Relaxed crystal structures

MnFe2NiAl2 (Amm2), relaxed in PBEsol:
{"group": "Amm2", "cell": {"a": 3.841, "b": 3.84, "c": 9.23}, "sites": [["Al", "2a", 0, 0, 0.001], ["Al", "2b", 0.5, 0, 0.5], ["Ni", "2a", 0, 0, 0.3382], ["Fe", "2a", 0, 0, 0.6734], ["Mn", "2b", 0.5, 0, 0.8146], ["Fe", "2b", 0.5, 0, 0.1721]]}

Fe2Al (P-3m1), relaxed in PBEsol:
{"group": "P-3m1", "cell": {"a": 4.006, "c": 2.542}, "sites": [["Al", "1a", 0, 0, 0], ["Fe", "2d", "1/3", "2/3", 0.3775]]}

Mn2FeAl3 (P-3m1), relaxed in PBEsol:
{"group": "P-3m1", "cell": {"a": 4.086, "c": 5.041}, "sites": [["Fe", "1a", 0, 0, 0], ["Al", "1b", 0, 0, 0.5], ["Al", "2d", "1/3", "2/3", 0.1543], ["Mn", "2d", "1/3", "2/3", 0.6546]]}

Fe3CuAl2 (Amm2), relaxed in PBEsol:
{"group": "Amm2", "cell": {"a": 3.96, "b": 3.969, "c": 8.932}, "sites": [["Al", "2a", 0, 0, 0], ["Al", "2b", 0.5, 0, 0.5009], ["Cu", "2a", 0, 0, 0.3337], ["Fe", "2a", 0, 0, 0.6702], ["Fe", "2b", 0.5, 0, 0.8187], ["Fe", "2b", 0.5, 0, 0.1672]]}

Fe3Al2 (I4), relaxed in PBEsol:
{"group": "I4", "cell": {"a": 6.516, "c": 8.41}, "sites": [["Al", "2a", 0, 0, 0], ["Al", "8c", 0.1894, 0.3942, 0.0084], ["Al", "2a", 0, 0, 0.322], ["Fe", "2a", 0, 0, 0.6738], ["Fe", "8c", 0.1984, 0.3953, 0.3268], ["Fe", "8c", 0.1918, 0.3942, 0.6796]]}
